Relaxed structures from a DFT study of a Si dangling bond (backed by three Si) near the interface of Al2O3/SiO2 on Si(001)

They can include metastable forms and reference structures, such as a clean host or a free molecule. Learned potentials proposed many of the starting structures, and made any amorphous part.

A periodic cell (Al84H7O238Si236, charge +1), relaxed in HSE06:
565
Lattice="10.8885 10.8885 0 -10.8885 10.8885 0 -0.3053 0.1939 35.7492" pbc="T T T"
Si -3.798 7.083 0.092
Si -3.797 17.971 0.094
Si 1.058 6.566 0.284
Si 1.058 17.455 0.284
Si -1.64 9.371 0.407
Si 9.25 9.372 0.408
Si -4.273 12.028 0.434
Si 6.616 12.029 0.435
Si -1.05 4.276 0.533
Si -7.279 14.447 0.548
Si 3.61 14.447 0.547
Si -1.05 15.164 0.534
Si -6.568 9.948 0.563
Si 4.321 9.948 0.564
Si -8.884 12.68 0.63
Si 2.004 12.681 0.629
Si -5.404 8.159 1.538
Si 5.484 8.159 1.54
Si 2.691 5.437 1.615
Si -2.717 5.527 1.606
Si 0.004 8.207 1.646
Si 2.692 16.327 1.614
Si -2.716 16.414 1.608
Si 0.005 19.096 1.647
Si -5.442 13.61 1.742
Si 5.447 13.611 1.742
Si 0.158 2.724 1.77
Si -2.736 10.894 1.784
Si 8.153 10.895 1.784
Si 0.158 13.613 1.771
Si -8.016 11.03 2.023
Si 2.872 11.031 2.023
Si -6.777 6.815 2.925
Si 4.111 6.814 2.926
Si -1.297 1.377 3.044
Si -4.055 4.152 2.991
Si -1.355 6.854 3.044
Si -1.298 12.265 3.043
Si -4.055 15.039 2.991
Si -1.352 17.742 3.046
Si 1.415 4.147 3.142
Si -4.099 9.495 3.07
Si 6.791 9.496 3.07
Si -9.508 9.55 3.057
Si 1.378 9.551 3.056
Si 1.415 15.037 3.141
Si -6.654 12.347 3.318
Si 4.234 12.349 3.317
Si -2.674 2.773 4.363
Si -5.425 5.493 4.365
Si -0.003 5.487 4.433
Si -8.115 8.169 4.363
Si -2.698 8.197 4.429
Si 2.772 8.169 4.361
Si -10.859 10.911 4.429
Si 0.028 10.912 4.429
Si -2.674 13.66 4.364
Si -5.425 16.38 4.365
Si 0.002 16.377 4.436
Si -2.697 19.084 4.428
Si -5.354 10.863 4.524
Si 5.534 10.865 4.523
Si -8.104 13.713 4.527
Si 2.784 13.716 4.526
Si -1.343 4.108 5.785
Si -4.066 6.835 5.762
Si 1.403 6.836 5.753
Si -6.782 9.521 5.797
Si 4.105 9.523 5.794
Si -1.335 9.563 5.786
Si -9.493 12.288 5.785
Si -3.982 12.28 5.783
Si 1.392 12.292 5.784
Si 6.908 12.283 5.781
Si -1.343 14.998 5.781
Si -6.739 15.062 5.828
Si 4.149 15.065 5.828
Si -4.066 17.722 5.76
Si 1.41 17.725 5.76
Si -1.332 20.448 5.785
Si -2.704 5.482 7.129
Si 0.048 8.2 7.114
Si -8.136 10.917 7.131
Si 2.751 10.92 7.126
Si -5.371 13.642 7.118
Si 5.515 13.643 7.115
Si -2.703 16.37 7.126
Si 0.048 19.086 7.117
Si 0.038 2.756 7.153
Si 2.755 5.509 7.16
Si -5.406 8.181 7.162
Si 5.48 8.181 7.154
Si -2.657 10.93 7.17
Si 8.23 10.927 7.164
Si 0.037 13.65 7.151
Si 2.763 16.398 7.171
Si -1.298 1.379 8.518
Si -4.056 4.128 8.488
Si 1.405 4.128 8.516
Si -1.314 6.842 8.477
Si -6.77 6.855 8.544
Si 4.105 6.853 8.526
Si -9.482 9.546 8.483
Si -4.037 9.559 8.513
Si 1.401 9.554 8.479
Si 6.852 9.557 8.505
Si -6.749 12.283 8.464
Si -1.303 12.283 8.52
Si 4.136 12.287 8.461
Si -4.054 15.017 8.486
Si 1.4 15.023 8.517
Si -1.316 17.727 8.477
Si -2.682 2.773 9.806
Si 0.063 10.897 9.847
Si 5.448 10.902 9.839
Si -8.076 13.659 9.845
Si -2.675 13.68 9.821
Si 2.806 13.663 9.838
Si -5.421 5.461 9.881
Si 0.046 5.516 9.872
Si -8.142 8.21 9.888
Si -2.642 8.2 9.872
Si 2.749 8.222 9.873
Si -10.833 10.875 9.854
Si -5.435 10.905 9.851
Si -5.431 16.359 9.854
Si 0.038 16.401 9.88
Si -2.657 19.08 9.863
Si -9.407 12.222 11.131
Si -4.069 12.324 11.117
Si 1.464 12.252 11.136
Si 6.816 12.311 11.111
Si -1.324 4.117 11.172
Si -4.041 6.84 11.2
Si -1.337 15.03 11.204
Si -4.064 17.719 11.181
Si 1.403 6.884 11.264
Si -6.78 9.539 11.255
Si -1.259 9.539 11.251
Si 4.1 9.55 11.254
Si -6.772 15.038 11.273
Si 4.094 15.041 11.282
Si 1.396 17.763 11.281
Si -1.257 20.389 11.256
Si 0.108 2.72 12.394
Si -2.678 10.992 12.414
Si 8.194 10.951 12.393
Si 0.124 13.642 12.413
Si 5.495 13.628 12.537
Si -2.713 5.426 12.579
Si -5.414 8.145 12.596
Si 5.471 8.149 12.576
Si -8.149 10.903 12.614
Si 2.737 10.926 12.601
Si -5.363 13.653 12.559
Si -2.742 16.377 12.565
Si 2.758 5.556 12.656
Si 0.118 8.227 12.727
Si 2.721 16.416 12.689
Si 0.083 19.064 12.759
Si -1.288 1.401 13.681
Si 6.861 9.622 13.747
Si -4.047 9.664 13.739
Si -1.283 12.347 13.703
Si 1.339 4.09 13.869
Si -6.772 12.319 13.865
Si 4.115 12.31 13.882
Si 1.287 14.98 13.935
Si -4.079 4.073 13.966
Si -1.387 6.843 13.98
Si -4.024 14.981 13.982
Si -1.385 17.62 14.013
Si -6.739 6.838 14.105
Si 4.165 6.847 14.105
Si -9.437 9.626 14.156
Si 1.461 9.658 14.155
Si -0.682 4.797 14.783
Si -2.325 2.968 15.037
Si -2.543 8.574 15.105
Si -5.502 10.835 15.123
Si 5.405 10.816 15.11
Si -2.223 13.957 15.097
Si -2.5 19.395 15.088
Si -0.326 10.849 15.221
Si 10.567 10.823 15.23
Si -7.964 13.834 15.192
Si 2.907 13.843 15.184
Si -0.549 15.754 15.218
Si -7.708 8.561 15.428
Si 3.18 8.569 15.416
O -1.272 9.53 15.357
Si -5.645 16.008 15.364
Si 5.222 16.009 15.37
O -1.276 20.414 15.379
O -6.514 9.645 15.594
O 4.384 9.639 15.6
O -6.89 14.981 15.584
O 4.007 14.964 15.613
H -4.853 11.435 16.313
H 6.055 11.424 16.296
O -2.597 13.113 16.471
O 8.3 13.127 16.478
O 7.721 8.339 16.572
O -3.171 8.354 16.589
O -8.573 13.267 16.586
O 2.318 13.252 16.583
H -0.155 16.075 16.617
O -0.452 0.673 16.687
O -0.458 11.548 16.695
O -5.101 5.367 16.868
O -5.131 16.249 16.885
O -8.008 8.197 17.007
O 2.847 8.211 16.99
Si -1.705 12.227 17.513
Si 9.196 12.229 17.518
O -3.002 6.247 18.032
O -3.016 17.131 18.033
Si -2.808 18.712 18.036
Si -2.802 7.829 18.052
O -7.06 10.404 18.236
O 3.822 10.405 18.234
Si -8.316 13.268 18.177
Si 2.57 13.267 18.172
Si -4.376 5.425 18.302
O -2.573 11.166 18.345
O 8.323 11.176 18.348
Si -4.387 16.312 18.311
Si -7.655 8.908 18.418
Si 3.219 8.911 18.403
O -1.067 2.447 18.512
O -6.746 12.891 18.529
O 4.141 12.892 18.53
O -1.075 13.323 18.518
O -1.31 8.058 18.629
O -1.318 18.941 18.625
O 2.304 14.722 18.849
O 2.304 3.835 18.851
O -9.267 12.179 18.883
O 1.622 12.179 18.884
O -3.942 4.024 18.976
O -3.951 14.909 18.98
O -3.806 8.658 19.128
O 7.077 8.662 19.109
O -9.058 9.043 19.235
O 1.824 9.048 19.235
Si -6.563 11.488 19.31
Si 4.321 11.489 19.308
O -5.176 6.166 19.441
O 4.179 8.203 19.426
O 5.717 6.163 19.465
O -6.698 8.227 19.465
Al -3.286 10.362 19.693
Al 7.597 10.359 19.688
O -5.058 11.127 19.883
O 5.828 11.127 19.876
Al -5.165 7.76 20.047
Al 5.714 7.773 20.03
Si -0.936 2.721 20.077
Si -0.939 13.606 20.077
O 0.104 3.918 20.285
Si -1.21 8.023 20.262
O 0.101 14.804 20.284
Si -1.22 18.909 20.255
Si 1.719 4.033 20.357
Si 1.716 14.921 20.352
Si -3.817 3.797 20.576
O -1.716 9.55 20.62
O 9.165 9.549 20.613
Al -9.353 11.906 20.581
Al 1.536 11.908 20.582
Si -3.819 14.685 20.579
O -2.347 3.093 20.75
O -7.404 11.589 20.74
O 3.484 11.589 20.741
O -0.345 1.329 20.813
Si 1.561 8.775 20.777
O -0.345 12.218 20.819
O -2.35 13.979 20.754
Si 1.555 19.662 20.776
O -1.969 6.799 20.898
O 0.262 7.883 20.87
O -1.976 17.69 20.902
O 0.254 18.774 20.863
O 2.175 5.413 20.959
O -4.986 13.697 21.042
O 5.906 13.697 21.035
O 2.168 16.302 20.956
O 2.144 2.664 21.241
O 2.143 13.554 21.241
O -3.094 11.355 21.285
O 7.792 11.358 21.278
Al -4.656 12.062 21.417
Al 6.228 12.06 21.411
O -9.508 10.267 21.496
O 1.382 10.267 21.499
Al -1.408 10.98 21.65
Al 9.476 10.979 21.643
O -3.73 5.033 21.65
O -4.868 8.116 21.701
O 6 8.179 21.673
O -3.728 15.917 21.659
O 2.547 8.149 21.915
O 2.534 19.036 21.92
Al -2.081 5.621 22.16
Al 2.877 6.386 22.177
Al -7.347 12.806 22.241
Al 3.54 12.809 22.24
Al -2.078 16.507 22.161
Al 2.867 17.271 22.177
O 4.499 5.828 22.527
O 4.491 16.716 22.522
O -5.752 12.031 22.787
O 5.135 12.034 22.785
O -1.025 4.515 22.894
O -1.021 15.403 22.895
Al -4.616 5.91 23.089
Al -8.545 9.924 23.066
Al 2.343 9.93 23.069
Al -4.609 16.783 23.102
Al -5.323 8.64 23.245
Al 5.565 8.65 23.236
O 9.983 10.888 23.247
O -0.905 10.888 23.254
O -8.305 11.709 23.375
O 2.583 11.713 23.377
O -7.544 14.044 23.549
O 3.346 14.046 23.549
O -2.821 6.42 23.562
O -6.855 9.535 23.555
O 4.03 9.538 23.57
O -2.818 17.3 23.567
O 2.336 5.83 23.779
O 2.333 16.717 23.781
Al 3.999 4.757 23.943
Al 4.002 15.648 23.94
O -4.494 9.998 24.103
O 6.395 10.004 24.101
O -5.021 15.391 24.096
O 5.869 15.4 24.087
Al -5.961 11 24.181
Al 4.929 11.007 24.183
O 0.496 2.46 24.254
O -5.075 7.273 24.278
O 5.821 7.279 24.265
O 0.496 13.349 24.259
Al -0.773 3.739 24.382
Al -0.772 14.629 24.384
Al -0.713 1.155 24.491
O -0.146 7.523 24.472
Al -0.714 12.045 24.497
Al -8.692 13.071 24.526
Al 2.198 13.075 24.527
O -0.146 18.411 24.473
O -9.227 9.416 24.617
O 1.66 9.418 24.618
Al 1.042 6.277 24.846
Al -1.876 7.198 24.802
Al 1.041 17.166 24.848
Al -1.876 18.086 24.804
O -1.93 2.366 24.912
O -1.931 13.257 24.916
O -2.049 8.937 25.031
O -2.049 19.826 25.027
Al -0.136 9.258 25.24
Al -0.137 20.146 25.239
O -0.058 4.969 25.422
O -0.06 15.858 25.425
Al 7.335 9.627 25.547
Al -3.555 9.623 25.551
O 4.085 4.704 25.717
Al -7.744 9.384 25.673
Al 3.15 9.384 25.665
O -11.004 11.038 25.731
O -0.117 11.038 25.736
O 4.09 15.597 25.715
O -6.735 10.95 25.756
O 4.156 10.955 25.758
Al -4.974 15.124 25.834
Al 5.92 15.128 25.825
O -7.122 7.763 25.919
O 3.771 7.761 25.914
Al -5.478 7.201 26.009
Al 5.416 7.206 25.998
O -5.112 13.19 25.991
O 5.778 13.193 25.986
Al -3.256 13.013 26.232
Al 7.634 13.015 26.228
O -8.227 13.064 26.228
O 2.663 13.067 26.229
O -3.179 11.122 26.323
O 7.712 11.124 26.321
O -3.291 3.922 26.402
O -3.298 14.808 26.415
O 1.5 6.546 26.532
O -2.036 6.744 26.524
O 1.498 17.437 26.535
O -2.037 17.633 26.526
O -4.643 8.667 26.628
O 6.248 8.67 26.624
O -4.601 5.851 26.716
O -4.602 16.744 26.71
Al -6.57 12.596 26.837
Al 4.321 12.599 26.836
O -0.148 9.061 27.047
O -0.15 19.951 27.046
Al 0.277 5.348 27.209
Al 0.278 16.237 27.212
Al 3.316 4.691 27.263
Al -2.908 5.384 27.329
O -8.388 9.204 27.328
O 2.506 9.204 27.322
Al 3.32 15.58 27.262
Al -2.91 16.274 27.332
Al 2.64 7.442 27.543
Al -10.716 10.987 27.472
Al 0.175 10.986 27.475
Al 2.638 18.33 27.547
O 1.639 4.216 27.568
O 1.642 15.106 27.568
O -0.061 2.062 27.707
Al -1.287 7.927 27.734
O -0.06 12.95 27.712
Al -1.288 18.817 27.735
O -1.235 4.514 27.823
O -1.235 15.403 27.825
Al 1.659 2.409 27.883
Al 1.66 13.298 27.884
O 3.902 6.196 27.97
O -2.775 12.786 27.973
O 8.111 12.79 27.97
O -6.709 14.201 28.001
O 4.182 14.202 28.001
O 3.904 17.086 27.969
Al -2.759 10.957 28.074
Al 8.129 10.96 28.072
O -9.122 11.461 28.073
O 1.769 11.46 28.073
O -2.701 8.903 28.242
O 8.186 8.904 28.242
Al -1.421 2.86 28.436
Al -4.482 8.758 28.435
Al 6.407 8.758 28.432
O -6.527 11.587 28.415
O 4.363 11.59 28.415
Al -1.421 13.749 28.438
O -0.316 6.617 28.489
Al 3.037 10.35 28.498
Al -7.855 10.35 28.502
O -0.316 17.506 28.491
O -1.102 10.836 28.722
O 9.785 10.839 28.721
O -6.246 9.022 28.888
O 4.644 9.024 28.885
O -4.219 10.709 29.002
O 6.67 10.711 29
O -2.802 5.753 29.337
O -2.803 16.642 29.336
O -4.843 7.133 29.429
O 6.045 7.133 29.426
O 2.322 7.238 29.415
O 2.322 18.124 29.416
O 2.26 2.724 29.686
Al -0.982 5.298 29.664
Al -6.752 6.719 29.691
Al 4.135 6.719 29.691
Si -5.418 11.579 29.713
Si 5.471 11.581 29.712
O 2.262 13.613 29.686
Al -0.983 16.186 29.665
Al -6.85 14.146 29.775
Al 4.039 14.147 29.775
O -1.521 3.552 30.056
O -1.522 14.442 30.057
O 0.81 4.838 30.241
O -8.048 9.877 30.211
O 2.842 9.878 30.208
O -5.53 13.085 30.225
O 5.36 13.086 30.226
O 0.81 15.727 30.241
O 4.111 5.009 30.438
Si -0.928 10.752 30.369
Si 9.96 10.752 30.367
O 4.111 15.898 30.439
Si -3.77 6.471 30.466
Si -6.565 9.23 30.516
Si 4.325 9.231 30.514
Si -3.771 17.361 30.465
Al 1.235 6.692 30.73
O -1.199 9.217 30.727
O -10.316 11.064 30.701
O 0.573 11.064 30.702
Al 1.234 17.579 30.731
O -1.197 20.104 30.722
Si 1.386 3.441 30.941
O -5.736 10.546 30.947
O 5.153 10.547 30.945
O -1.946 11.813 30.934
O 8.942 11.812 30.935
Si 1.387 14.329 30.94
O -0.618 6.637 30.995
O -0.62 17.524 30.997
O -6.543 7.808 31.176
O 4.345 7.809 31.174
O -3.017 7.635 31.288
O -3.018 18.525 31.285
Al -1.445 2.504 31.48
Al -9.179 10.124 31.52
Al 1.711 10.124 31.518
Al -1.445 13.393 31.481
Si -1.47 7.904 31.585
Si -1.471 18.793 31.584
O -4.305 5.598 31.728
O 0.271 13.572 31.75
O -4.305 16.489 31.728
O 0.271 2.684 31.751
O 2.709 3.609 31.93
O 2.709 14.497 31.93
Si 3.385 5.084 31.99
O 2.243 6.152 32.029
O 1.198 8.447 31.957
Si 3.384 15.973 31.99
O 2.242 17.039 32.031
O 1.197 19.335 31.957
O -2.569 2.872 32.682
O -8.292 10.942 32.733
O 2.597 10.941 32.733
O -2.568 13.759 32.683
O 4.464 5.313 33.132
O -1.054 8.045 33.143
O 4.464 16.2 33.132
O -1.056 18.935 33.142
Si -4.838 5.552 33.293
Si -4.838 16.441 33.293
Si 0.516 8.368 33.465
Si 0.514 19.257 33.465
O 0.638 9.881 34.015
O 0.637 20.771 34.014
Si -3.146 3.117 34.114
O -4.259 4.282 34.057
Si -3.146 14.006 34.115
O -4.26 15.17 34.056
Si -8.884 10.774 34.198
Si 2.005 10.774 34.198
O -4.568 6.787 34.327
O -4.567 17.675 34.328
O 1.143 7.357 34.549
O 1.14 18.246 34.549
O -3.87 12.74 34.818
O 7.019 12.74 34.817
O -9.32 12.162 34.896
O 1.569 12.162 34.895
H -7.239 14.869 34.878
H 3.649 14.869 34.877
H -1.425 10.308 34.996
H 9.463 10.308 34.997
O -1.936 3.603 35.059
O -7.879 9.838 35.068
O 3.011 9.839 35.068
O -1.936 14.493 35.059
O -3.007 8.448 35.577
O 7.882 8.448 35.579
O -0.338 5.598 35.679
O -5.718 11.144 35.726
O 5.171 11.144 35.728
O -0.338 16.487 35.68
